Relaxed point defects in GeSn4O5 (P4/n)

Each is one defect in a periodic cell, named by the atoms that it adds and removes. Nearby atoms may have rearranged, and its site needn't be the most stable one. Unless it was free, the lattice is the bulk crystal's, which may come from another functional.

Ge in place of one O atom (Ge7O29Sn24, charge +4), loosely relaxed in r2SCAN+rVV10:
60
Lattice="0 -8.368 -4.7056 -8.368 0 -4.7056 8.368 0 -9.4111" pbc="T T T"
Sn -0.429 -7.116 -15.246
Sn 1.254 -3.8 -15.246
O 3.738 -7.065 -14.272
O 1.288 -7.926 -14.152
O -2.089 -6.287 -14.056
O -0.476 -2.953 -14.087
O 2.037 -2.161 -14.084
O 0.514 -5.501 -14.048
O 2.983 -4.648 -14.009
Sn 5.407 -7.874 -13.185
Ge 2.15 -6.283 -13.166
Sn -2.922 -7.945 -12.877
Sn -1.182 -4.623 -12.86
Sn 3.711 -2.905 -12.879
Sn 0.436 -1.327 -12.848
Sn 2.938 -0.406 -10.71
Sn -3.768 -5.373 -10.56
Sn 1.272 -3.844 -10.566
Sn -0.479 -7.233 -10.494
Sn 4.695 -5.267 -10.544
Ge -1.982 -2.158 -10.319
Ge 6.319 -2.144 -10.337
O -3.621 -1.149 -9.571
O -4.722 -7.007 -9.473
O 3.697 -7.001 -9.499
O 2.134 -2.074 -9.487
O 4.652 -1.204 -9.508
O -2.107 -6.295 -9.385
O 0.58 -5.69 -9.377
O -5.479 -4.52 -9.415
O -7.096 -8.008 -9.27
O 2.946 -4.572 -9.275
O -2.874 -3.659 -9.284
O 5.463 -3.668 -9.327
O -0.338 -3.006 -9.3
O -1.194 -0.529 -9.288
O 7.087 -0.45 -9.32
Ge -6.273 -6.403 -8.359
Ge 2.221 -6.146 -8.4
Sn 0.533 -1.24 -8.378
Sn -4.634 -2.903 -8.333
Sn -3.132 -7.891 -8.211
Sn -1.222 -4.684 -8.163
Sn 3.788 -2.839 -8.237
Sn 3.705 -0.04 -6.299
Sn -3.769 -5.278 -5.884
Sn 1.161 -4.143 -5.935
Ge 1.647 -1.456 -5.927
Sn -5.558 -0.43 -5.913
Sn -0.365 -7.216 -5.816
Ge -2.341 -1.992 -5.635
O -3.912 -1.211 -4.757
O 1.003 -0.151 -4.775
O -2.126 -6.214 -4.746
O 0.467 -5.633 -4.579
O -2.862 -3.577 -4.625
O -0.191 -3.026 -4.623
O -1.521 -0.618 -4.494
Sn -1.197 -4.569 -3.482
Sn 0.054 -1.365 -3.263

Ge in place of one O atom (Ge7O29Sn24, charge -2), loosely relaxed in r2SCAN+rVV10:
60
Lattice="0 -8.368 -4.7056 -8.368 0 -4.7056 8.368 0 -9.4111" pbc="T T T"
Sn 1.275 -3.747 -15.358
Sn -0.431 -7.139 -15.336
O 1.233 -7.965 -14.152
O 3.705 -7.136 -14.161
O 6.329 -6.528 -14.175
O 0.477 -5.508 -14.188
O 2.857 -4.707 -14.198
O -0.318 -3.003 -14.157
O -2.038 -6.25 -14.071
Ge 2.073 -6.26 -13.219
Sn 0.377 -1.317 -12.99
Sn 5.337 -8.015 -12.899
Sn -2.941 -7.927 -12.929
Sn -1.145 -4.612 -12.889
Sn 3.825 -3.05 -12.948
Sn -0.276 -7.036 -10.639
Sn -3.56 -5.415 -10.631
Sn 1.277 -3.783 -10.587
Sn 2.895 -0.507 -10.592
Sn 4.67 -5.412 -10.531
Ge -2.194 -2.134 -10.387
Ge 6.164 -2.143 -10.27
O -7.579 -8.319 -9.792
O -1.811 -6.148 -9.506
O -0.581 -2.912 -9.502
O 3.807 -7.086 -9.394
O 3.04 -4.613 -9.397
O -3.027 -3.7 -9.367
O 1.962 -2.16 -9.389
O 4.424 -1.33 -9.36
O -3.794 -1.244 -9.407
O -1.345 -0.461 -9.444
O 1.305 -7.711 -9.325
O 0.619 -5.268 -9.213
O 5.522 -3.687 -9.239
Ge -4.74 -7.18 -9.069
O -5.736 -4.344 -9.115
O 6.819 -0.843 -9.067
Ge 2.109 -6.198 -8.35
Sn 0.342 -1.256 -8.283
Sn -1.219 -4.557 -8.219
Sn -2.599 -8.248 -8.087
Ge -6.532 -5.787 -8.128
Sn 3.734 -2.99 -8.138
Sn -4.631 -2.822 -8.123
Sn -0.41 -6.99 -6.073
Sn -5.71 -0.471 -6.037
Sn -3.796 -5.533 -5.929
Sn 2.928 -0.327 -5.869
Sn 1.215 -3.65 -5.835
Ge -1.974 -2.088 -5.712
O -1.12 -0.41 -5.021
O 0.409 -5.49 -4.725
O -2.981 -4.087 -4.659
O -0.54 -2.963 -4.663
O -6.085 -2.133 -4.731
O 1.977 -1.901 -4.733
O -3.259 -1.602 -4.432
Sn -1.31 -4.729 -3.547
Sn 0.403 -1.198 -3.484

Ge in place of one O atom (Ge7O29Sn24, charge +1, atomic moments summing to 0.6 μB), loosely relaxed in r2SCAN+rVV10:
60
Lattice="0 -8.368 -4.7056 -8.368 0 -4.7056 8.368 0 -9.4111" pbc="T T T"
Sn 1.297 -3.8 -15.374
Sn -0.585 -7.272 -15.228
O -0.368 -2.986 -14.292
O 3.621 -7.083 -14.221
O 0.436 -5.532 -14.201
O 1.17 -8.008 -14.141
O 6.224 -6.307 -14.138
O 2.891 -4.626 -14.096
O -2.151 -6.275 -14.011
Ge 2.029 -6.312 -13.203
Sn 5.33 -7.986 -12.985
Sn -1.166 -4.578 -13.037
Sn 3.737 -2.88 -12.974
Sn 0.343 -1.403 -12.951
Sn -3.06 -7.973 -12.884
Sn -3.434 -5.172 -10.766
Sn 2.86 -0.424 -10.658
Sn -0.31 -7.163 -10.623
Sn 4.619 -5.427 -10.584
Sn 1.352 -3.8 -10.634
Ge 6.235 -2.067 -10.495
Ge -2.036 -2.014 -10.367
O 4.587 -1.233 -9.603
O 3.696 -7.1 -9.476
O -1.959 -6.215 -9.488
O 0.6 -5.516 -9.451
O 5.534 -3.644 -9.478
O -0.306 -2.96 -9.508
O 2.157 -2.103 -9.463
O -3.777 -1.23 -9.478
O 1.307 -7.993 -9.386
O -5.108 -4.703 -9.434
O 3.023 -4.621 -9.357
O -2.753 -3.596 -9.412
O 7 -0.591 -9.419
O -7.406 -7.93 -9.161
O -1.344 -0.569 -9.171
Ge -4.909 -6.452 -8.578
Ge 2.149 -6.319 -8.449
Sn -1.084 -4.59 -8.285
Sn 3.833 -2.886 -8.306
Sn -2.685 -8.009 -8.19
Sn -4.519 -2.878 -8.227
Sn 0.479 -1.339 -8.218
Ge -7.21 -6.422 -7.939
Sn -0.503 -7.22 -5.881
Sn -3.806 -5.385 -5.872
Sn 1.314 -3.852 -5.871
Sn 2.935 -0.452 -5.939
Sn -5.386 -0.307 -5.801
Ge -2.048 -2.067 -5.723
O -0.463 -2.92 -4.776
O -6.246 -2.046 -4.776
O -1.177 -0.468 -4.758
O 0.401 -5.414 -4.67
O -2.947 -3.673 -4.744
O 2.13 -2.217 -4.706
O -3.667 -1.159 -4.71
Sn 0.498 -1.309 -3.554
Sn -1.333 -4.526 -3.546

Ge in place of one O atom (Ge7O29Sn24, charge -1, atomic moments summing to 0.7 μB), loosely relaxed in r2SCAN+rVV10:
60
Lattice="0 -8.368 -4.7056 -8.368 0 -4.7056 8.368 0 -9.4111" pbc="T T T"
Sn -0.409 -7.125 -15.322
Sn 1.291 -3.798 -15.326
O 2.884 -4.741 -14.168
O -0.336 -3.013 -14.176
O 1.252 -7.953 -14.132
O 3.734 -7.161 -14.126
O 6.338 -6.509 -14.134
O -2.017 -6.236 -14.07
O 0.492 -5.503 -14.146
Ge 2.094 -6.276 -13.183
Sn 0.349 -1.321 -13.019
Sn 5.346 -8.026 -12.875
Sn -2.924 -7.923 -12.931
Sn -1.158 -4.602 -12.903
Sn 3.826 -3.04 -12.939
Sn -0.295 -7.023 -10.636
Sn -3.566 -5.423 -10.578
Sn 1.237 -3.759 -10.61
Sn 2.901 -0.5 -10.582
Sn 4.684 -5.42 -10.546
Ge -2.176 -2.097 -10.378
Ge 6.134 -2.139 -10.282
O -7.579 -8.353 -9.844
O -1.85 -6.189 -9.456
O -0.606 -2.887 -9.482
O -1.326 -0.438 -9.471
O 1.328 -7.679 -9.372
O 3.836 -7.099 -9.397
O 3.011 -4.637 -9.449
O -3.043 -3.735 -9.361
O 1.948 -2.168 -9.383
O -3.755 -1.265 -9.395
O 5.506 -3.689 -9.26
O 4.415 -1.362 -9.347
O 0.584 -5.251 -9.237
Ge -4.776 -7.182 -9.086
O -5.739 -4.329 -9.139
O 6.813 -0.82 -9.115
Ge 2.1 -6.17 -8.385
Sn 0.338 -1.243 -8.265
Ge -6.529 -5.778 -8.165
Sn -1.239 -4.551 -8.201
Sn 3.7 -3.015 -8.159
Sn -2.607 -8.197 -8.108
Sn -4.629 -2.823 -8.144
Sn -0.435 -6.997 -6.068
Sn -5.717 -0.506 -6.044
Sn -3.771 -5.545 -5.902
Sn 1.206 -3.643 -5.852
Sn 2.958 -0.321 -5.879
Ge -1.994 -2.119 -5.673
O -1.098 -0.413 -4.967
O -6.085 -2.166 -4.757
O 2 -1.887 -4.759
O 0.407 -5.5 -4.718
O -2.956 -4.044 -4.674
O -0.515 -2.949 -4.634
O -3.268 -1.579 -4.408
Sn -1.301 -4.723 -3.521
Sn 0.415 -1.191 -3.531

Sn in place of one O atom (Ge6O29Sn25, charge +2), loosely relaxed in r2SCAN+rVV10:
60
Lattice="0 -8.368 -4.7056 -8.368 0 -4.7056 8.368 0 -9.4111" pbc="T T T"
Sn -0.552 -7.295 -15.189
Sn 1.301 -3.753 -15.204
O -0.363 -2.897 -14.163
O 1.207 -7.971 -14.123
O 3.664 -7.144 -14.094
O -2.121 -6.3 -14.095
O 6.202 -6.267 -14.14
O 0.434 -5.479 -14.087
O 2.902 -4.695 -14.067
Ge 2.052 -6.329 -13.12
Sn -1.219 -4.584 -13.004
Sn 3.815 -2.93 -12.965
Sn -3.023 -7.982 -12.914
Sn 5.426 -7.947 -12.933
Sn 0.469 -1.229 -12.938
Sn -3.523 -5.255 -10.764
Sn -0.321 -7.143 -10.645
Sn 4.612 -5.449 -10.629
Sn 1.338 -3.786 -10.602
Sn 2.932 -0.433 -10.568
Ge -2.021 -2.055 -10.395
Ge 6.335 -2.031 -10.44
O -7.009 -7.981 -9.484
O 3.716 -7.121 -9.474
O -2.056 -6.277 -9.478
O -5.246 -4.725 -9.519
O -2.796 -3.665 -9.495
O 5.556 -3.684 -9.538
O -0.331 -2.941 -9.471
O -3.753 -1.284 -9.469
O 4.72 -1.245 -9.507
O 1.317 -7.983 -9.422
O 0.549 -5.502 -9.447
O 3.011 -4.644 -9.391
O 2.2 -2.093 -9.415
O 7.161 -0.432 -9.382
O -1.308 -0.542 -9.253
Sn -5.349 -6.715 -8.509
Ge 2.145 -6.338 -8.467
Sn -1.146 -4.611 -8.288
Sn -4.549 -2.967 -8.309
Sn 3.88 -2.942 -8.305
Sn -2.682 -8.031 -8.233
Sn 0.484 -1.326 -8.2
Ge -7.536 -5.712 -7.541
Sn -5.371 -0.562 -5.994
Sn -0.385 -7.146 -5.867
Sn -3.83 -5.475 -5.887
Sn 1.285 -3.849 -5.916
Sn 2.963 -0.466 -5.943
Ge -2.037 -2.034 -5.803
O -3.013 -3.693 -4.916
O -0.522 -2.902 -4.786
O -3.639 -1.21 -4.767
O -1.166 -0.457 -4.792
O 0.344 -5.385 -4.662
O 2.101 -2.224 -4.74
O -6.168 -2.133 -4.739
Sn -1.52 -4.452 -3.591
Sn 0.477 -1.313 -3.596

Sn in place of one O atom (Ge6O29Sn25, charge +4), loosely relaxed in r2SCAN+rVV10:
60
Lattice="0 -8.368 -4.7056 -8.368 0 -4.7056 8.368 0 -9.4111" pbc="T T T"
Sn -0.412 -7.113 -15.296
Sn 1.192 -3.867 -15.15
O -2.098 -6.262 -14.196
O -0.455 -2.98 -14.171
O 1.274 -7.889 -14.073
O 6.263 -6.284 -14.099
O 2.886 -4.729 -14.11
O 3.744 -7.145 -14.015
O 0.422 -5.453 -14.024
Ge 2.099 -6.29 -13.066
Sn -2.923 -7.934 -13.019
Sn -1.338 -4.639 -12.961
Sn 3.777 -2.952 -13.007
Sn 0.379 -1.362 -12.97
Sn 5.468 -7.966 -12.892
Sn -0.367 -7.107 -10.63
Sn 4.563 -5.433 -10.641
Sn 1.198 -3.822 -10.601
Sn -3.766 -5.497 -10.457
Ge -2.023 -2.071 -10.459
Ge 6.227 -2.093 -10.431
Sn 2.92 -0.432 -10.34
O 1.304 -7.899 -9.459
O -2.972 -3.803 -9.457
O 5.436 -3.69 -9.492
O -3.641 -1.268 -9.532
O -1.216 -0.44 -9.508
O -6.993 -8.155 -9.407
O 3.747 -7.108 -9.447
O -2.11 -6.397 -9.382
O 0.415 -5.463 -9.393
O 2.895 -4.668 -9.434
O -0.507 -2.928 -9.414
O 2.079 -2.098 -9.433
O 4.638 -1.269 -9.445
O 7.12 -0.501 -9.384
O -5.568 -4.498 -9.165
Ge 2.103 -6.311 -8.45
Sn 3.753 -3.014 -8.262
Sn -4.508 -2.805 -8.33
Sn -2.555 -8.139 -8.153
Sn -5.36 -7.473 -8.196
Sn -1.251 -4.632 -8.234
Sn 0.358 -1.256 -8.243
Ge -6.695 -5.361 -7.942
Sn -5.378 -0.673 -6.123
Sn 2.979 -0.36 -5.99
Sn 1.211 -3.726 -5.939
Sn -0.352 -7.175 -5.769
Sn -3.747 -5.488 -5.842
Ge -2.034 -2.113 -5.76
O -6.228 -2.246 -4.882
O -2.957 -3.728 -4.789
O 2.143 -2.042 -4.845
O -3.669 -1.242 -4.791
O -1.127 -0.54 -4.762
O -0.44 -2.952 -4.742
O 0.369 -5.43 -4.528
Sn 0.559 -1.286 -3.629
Sn -1.405 -4.535 -3.511

Sn in place of one O atom (Ge6O29Sn25, charge -2), loosely relaxed in r2SCAN+rVV10:
60
Lattice="0 -8.368 -4.7056 -8.368 0 -4.7056 8.368 0 -9.4111" pbc="T T T"
Sn -0.477 -7.125 -15.351
Sn 1.26 -3.744 -15.415
O 2.807 -4.731 -14.307
O -0.321 -2.971 -14.253
O 1.205 -7.912 -14.173
O 3.688 -7.147 -14.225
O 6.315 -6.522 -14.217
O 0.401 -5.478 -14.233
O -2.115 -6.252 -14.118
Ge 2.073 -6.265 -13.275
Sn 5.336 -8.012 -12.991
Sn -2.999 -7.886 -12.963
Sn -1.14 -4.589 -12.956
Sn 3.806 -3.072 -12.977
Sn 0.345 -1.338 -13.003
Sn -0.203 -7.022 -10.687
Sn 2.829 -0.517 -10.656
Sn -3.572 -5.368 -10.606
Sn 4.615 -5.361 -10.563
Sn 1.323 -3.765 -10.543
Ge -2.145 -2.084 -10.391
Ge 6.14 -2.125 -10.334
O -1.691 -5.915 -9.759
O -7.458 -8.212 -9.636
O -0.531 -2.92 -9.49
O 4.456 -1.325 -9.497
O -3.806 -1.133 -9.483
O 3.655 -7.003 -9.415
O 3.098 -4.496 -9.368
O -3.033 -3.599 -9.388
O -1.334 -0.456 -9.427
O 5.561 -3.635 -9.303
O 1.973 -2.113 -9.325
O 1.214 -7.786 -9.193
O 0.721 -5.312 -9.201
O 6.865 -0.768 -9.244
O -5.747 -4.357 -9.099
Sn -4.532 -7.182 -8.633
Ge 2.12 -6.264 -8.286
Sn -1.189 -4.57 -8.258
Sn 0.334 -1.232 -8.255
Sn -4.618 -2.776 -8.182
Ge -6.662 -5.692 -8.091
Sn 3.767 -2.926 -8.129
Sn -0.382 -7.019 -6.011
Sn -3.782 -5.537 -5.97
Sn 1.214 -3.628 -5.85
Ge -1.915 -1.998 -5.863
Sn -5.626 -0.436 -5.923
Sn 2.884 -0.306 -5.9
O -1.272 -0.309 -5.263
O 0.37 -5.441 -4.76
O -0.578 -2.955 -4.794
O -6.093 -2.163 -4.764
O 2.022 -1.912 -4.751
O -3.08 -4.196 -4.582
O -3.193 -1.693 -4.482
Sn -1.334 -4.622 -3.572
Sn 0.659 -1.203 -3.281
Sn -2.184 -0.268 -3.299

Sn in place of one O atom (Ge6O29Sn25, charge -4, atomic moments summing to 1.1 μB), loosely relaxed in r2SCAN+rVV10:
60
Lattice="0 -8.368 -4.7056 -8.368 0 -4.7056 8.368 0 -9.4111" pbc="T T T"
Sn -0.356 -7.013 -15.367
Sn 1.227 -3.746 -15.343
O 1.399 -7.849 -14.203
O -2.098 -6.108 -14.223
O 0.427 -5.394 -14.164
O 2.879 -4.633 -14.216
O -0.46 -2.884 -14.195
O 3.754 -7.059 -14.051
O 6.224 -6.403 -14.077
Ge 2.16 -6.308 -13.148
Sn -1.252 -4.546 -13.014
Sn 3.789 -3.021 -12.992
Sn 0.418 -1.178 -12.952
Sn -2.8 -7.91 -12.919
Sn 5.423 -7.945 -12.813
Sn -3.731 -5.487 -10.869
Sn 4.62 -5.394 -10.662
Sn -0.515 -6.943 -10.614
Sn 1.084 -3.757 -10.597
Sn 3.006 -0.444 -10.554
Ge -2.164 -2.153 -10.468
Ge 6.254 -1.977 -10.38
O -5.622 -5.369 -9.96
O 1.442 -7.297 -9.903
O -2.85 -3.834 -9.921
O 3.911 -7.198 -9.45
O -0.004 -5.214 -9.511
O 2.829 -4.759 -9.474
O 5.342 -3.671 -9.466
O -0.56 -2.659 -9.492
O -7.308 -7.766 -9.356
O -2.458 -6.303 -9.369
O 2.055 -2.145 -9.422
O 4.56 -1.229 -9.263
O 7.021 -0.508 -9.337
O -1.069 -0.048 -9.317
O -4.774 -7.619 -9.06
O -3.12 -1.476 -8.992
Ge -6.152 -6.456 -8.488
Ge 2.347 -6.414 -8.508
Sn -1.528 -4.524 -8.293
Sn 3.694 -3.009 -8.256
Sn 0.401 -1.129 -8.265
Sn -2.906 -8.007 -8.136
Sn -4.2 -2.85 -7.753
Sn 1.222 -4.239 -6.311
Sn 2.849 -0.059 -6.317
Sn -3.773 -5.53 -5.965
Sn -5.319 -0.517 -5.975
Sn -0.512 -7.014 -5.887
Ge -2.004 -2.186 -5.523
O 0.114 -5.186 -4.813
O -2.957 -3.938 -4.796
Sn 2.119 -2.168 -4.728
O -6.237 -2.033 -4.7
O -3.5 -1.397 -4.643
O -1.073 -0.137 -4.613
O -1.033 -2.629 -3.975
Sn -1.353 -4.647 -3.45
Sn 0.135 -1.089 -3.146

Sn in place of one O atom (Ge6O29Sn25, charge +1, atomic moments summing to 0.6 μB), loosely relaxed in r2SCAN+rVV10:
60
Lattice="0 -8.368 -4.7056 -8.368 0 -4.7056 8.368 0 -9.4111" pbc="T T T"
Sn -0.542 -7.282 -15.21
Sn 1.322 -3.741 -15.229
O -0.359 -2.905 -14.2
O 1.207 -7.976 -14.137
O 3.666 -7.141 -14.125
O -2.108 -6.305 -14.085
O 6.208 -6.263 -14.125
O 0.456 -5.486 -14.112
O 2.915 -4.686 -14.072
Ge 2.061 -6.32 -13.144
Sn -1.19 -4.587 -12.992
Sn 3.81 -2.901 -12.97
Sn 0.467 -1.244 -12.957
Sn -3.009 -8.003 -12.923
Sn 5.422 -7.949 -12.941
Sn -3.568 -5.309 -10.781
Sn -0.35 -7.141 -10.646
Sn 4.614 -5.447 -10.601
Sn 1.332 -3.788 -10.604
Sn 2.935 -0.45 -10.581
Ge -2.032 -2.077 -10.412
Ge 6.314 -2.049 -10.44
O -2.071 -6.286 -9.462
O -5.248 -4.707 -9.524
O -2.789 -3.677 -9.509
O 5.544 -3.695 -9.49
O -0.335 -2.942 -9.476
O -3.747 -1.29 -9.488
O 4.702 -1.256 -9.487
O -7.071 -7.992 -9.449
O 1.307 -7.969 -9.428
O 3.716 -7.125 -9.448
O 0.527 -5.502 -9.448
O 2.994 -4.649 -9.372
O 2.188 -2.104 -9.411
O 7.133 -0.448 -9.394
O -1.307 -0.547 -9.281
Sn -5.293 -6.752 -8.543
Ge 2.124 -6.34 -8.46
Sn -1.172 -4.61 -8.289
Sn -4.54 -2.972 -8.292
Sn 3.864 -2.947 -8.27
Sn -2.664 -8.043 -8.175
Sn 0.475 -1.323 -8.215
Ge -7.472 -5.728 -7.567
Sn -5.337 -0.477 -6.014
Sn -0.381 -7.147 -5.867
Sn -3.808 -5.454 -5.9
Sn 1.289 -3.84 -5.905
Sn 2.961 -0.463 -5.939
Ge -2.042 -2.029 -5.788
O -2.999 -3.673 -4.892
O -0.518 -2.893 -4.774
O -1.167 -0.452 -4.802
O 0.338 -5.361 -4.652
O 2.097 -2.206 -4.729
O -6.168 -2.118 -4.745
O -3.63 -1.194 -4.749
Sn -1.498 -4.45 -3.571
Sn 0.472 -1.298 -3.582

Sn in place of one O atom (Ge6O29Sn25, charge -1, atomic moments summing to 0.7 μB), loosely relaxed in r2SCAN+rVV10:
60
Lattice="0 -8.368 -4.7056 -8.368 0 -4.7056 8.368 0 -9.4111" pbc="T T T"
Sn -0.468 -7.104 -15.355
Sn 1.262 -3.735 -15.407
O 2.816 -4.736 -14.31
O 1.23 -7.901 -14.192
O 3.728 -7.139 -14.218
O 6.345 -6.511 -14.198
O 0.407 -5.465 -14.193
O -0.337 -2.968 -14.245
O -2.109 -6.236 -14.125
Ge 2.076 -6.242 -13.269
Sn 5.345 -7.982 -12.951
Sn -2.98 -7.884 -12.966
Sn -1.165 -4.587 -12.974
Sn 3.804 -3.056 -12.991
Sn 0.361 -1.307 -13.033
Sn -0.237 -7 -10.659
Sn 4.617 -5.375 -10.594
Sn 1.288 -3.767 -10.582
Sn 2.85 -0.478 -10.623
Sn -3.598 -5.375 -10.5
Ge -2.155 -2.072 -10.4
Ge 6.144 -2.112 -10.308
O -7.502 -8.238 -9.748
O -1.763 -5.99 -9.627
O -0.551 -2.901 -9.501
O 4.436 -1.319 -9.467
O -3.782 -1.162 -9.457
O -1.322 -0.428 -9.458
O 3.698 -7.026 -9.438
O 3.064 -4.53 -9.415
O -3.04 -3.629 -9.381
O 1.969 -2.108 -9.383
O 5.535 -3.641 -9.326
O 1.25 -7.791 -9.242
O 0.681 -5.308 -9.226
O 6.834 -0.795 -9.157
O -5.692 -4.403 -9.118
Sn -4.62 -7.306 -8.581
Ge 2.127 -6.247 -8.334
Sn 0.335 -1.224 -8.275
Sn -1.181 -4.541 -8.228
Sn 3.735 -2.938 -8.183
Sn -4.614 -2.782 -8.166
Ge -6.658 -5.677 -8.069
Sn -0.372 -6.945 -6.052
Sn -3.753 -5.523 -5.963
Sn -5.654 -0.456 -6.005
Sn 1.227 -3.644 -5.853
Sn 2.901 -0.318 -5.9
Ge -1.917 -2.003 -5.831
O -1.233 -0.325 -5.23
O -0.544 -2.927 -4.754
O -6.084 -2.163 -4.812
O 2.047 -1.943 -4.759
O 0.385 -5.424 -4.73
O -3.06 -4.162 -4.591
O -3.179 -1.672 -4.451
Sn -1.337 -4.624 -3.551
Sn 0.619 -1.247 -3.348
Sn -2.164 -0.25 -3.266

Sn in place of one O atom (Ge6O29Sn25, charge -3, atomic moments summing to 0.5 μB), loosely relaxed in r2SCAN+rVV10:
60
Lattice="0 -8.368 -4.7056 -8.368 0 -4.7056 8.368 0 -9.4111" pbc="T T T"
Sn -0.373 -6.979 -15.409
Sn 1.186 -3.7 -15.334
O 2.848 -4.642 -14.267
O 1.318 -7.779 -14.191
O -2.053 -6.144 -14.182
O 0.412 -5.345 -14.156
O 3.732 -7.06 -14.058
O -0.498 -2.853 -14.127
O 2.102 -2.071 -14.074
Ge 2.095 -6.222 -13.169
Sn -1.267 -4.547 -12.96
Sn 3.776 -3.077 -13
Sn 0.41 -1.184 -12.954
Sn -2.764 -7.883 -12.895
Sn 5.438 -7.897 -12.897
Sn 2.856 -8.268 -11.019
Sn -0.466 -6.926 -10.56
Sn -3.746 -5.605 -10.643
Sn 4.632 -5.398 -10.636
Sn 1.136 -3.703 -10.523
Sn 2.984 -0.405 -10.531
Ge 6.252 -2.012 -10.385
Ge -2.073 -1.969 -10.333
O -5.619 -5.199 -9.804
O 1.427 -7.346 -9.692
O -3.013 -3.862 -9.576
O -1.157 -0.204 -9.556
O -7.116 -7.864 -9.525
O 0.084 -5.158 -9.49
O 5.367 -3.699 -9.467
O -4.544 -7.404 -9.365
O 3.934 -7.178 -9.391
O 2.855 -4.744 -9.43
O 7.1 -0.436 -9.428
O -2.211 -6.304 -9.287
O -0.582 -2.686 -9.331
O 2.064 -2.072 -9.294
O 4.635 -1.23 -9.317
O -3.205 -1.416 -8.943
Ge -6.383 -6.329 -8.51
Ge 2.395 -6.379 -8.407
Sn -2.905 -8.032 -8.195
Sn -1.423 -4.531 -8.214
Sn 3.754 -2.999 -8.188
Sn 0.382 -1.046 -8.223
Sn -4.306 -2.972 -8.061
Sn 1.198 -4.393 -6.349
Sn -0.491 -7.144 -5.985
Sn -3.816 -5.513 -6.036
Sn -5.353 -0.502 -5.901
Ge -2.064 -2.217 -5.584
Sn 2.039 -2.142 -5.007
O -2.141 -6.379 -4.817
O -3.015 -3.968 -4.829
O -3.6 -1.454 -4.684
O -1.161 -0.256 -4.712
O 0.283 -5.391 -4.607
O -1.043 -2.745 -4.088
Sn -1.4 -4.716 -3.491
Sn 0.116 -1.196 -3.27
